Relaxed crystal structures

Ti2CuBe3 (P63/mmc), relaxed in r2SCAN:
{"group": "P6_3/mmc", "cell": {"a": 4.634, "c": 7.501}, "sites": [["Ti", "4f", "1/3", "2/3", 0.0647], ["Be", "6h", 0.8318, 0.6636, 0.25], ["Cu", "2a", 0, 0, 0]]}

Ti2CuZn3 (P63/mmc), relaxed in r2SCAN:
{"group": "P6_3/mmc", "cell": {"a": 4.986, "c": 8.016}, "sites": [["Ti", "4f", "1/3", "2/3", 0.0642], ["Zn", "6h", 0.8309, 0.6618, 0.25], ["Cu", "2a", 0, 0, 0]]}

Ti2Cu3Al (P63/mmc), relaxed in r2SCAN:
{"group": "P6_3/mmc", "cell": {"a": 4.945, "c": 7.881}, "sites": [["Ti", "4f", "1/3", "2/3", 0.0634], ["Cu", "6h", 0.8289, 0.6578, 0.25], ["Al", "2a", 0, 0, 0]]}
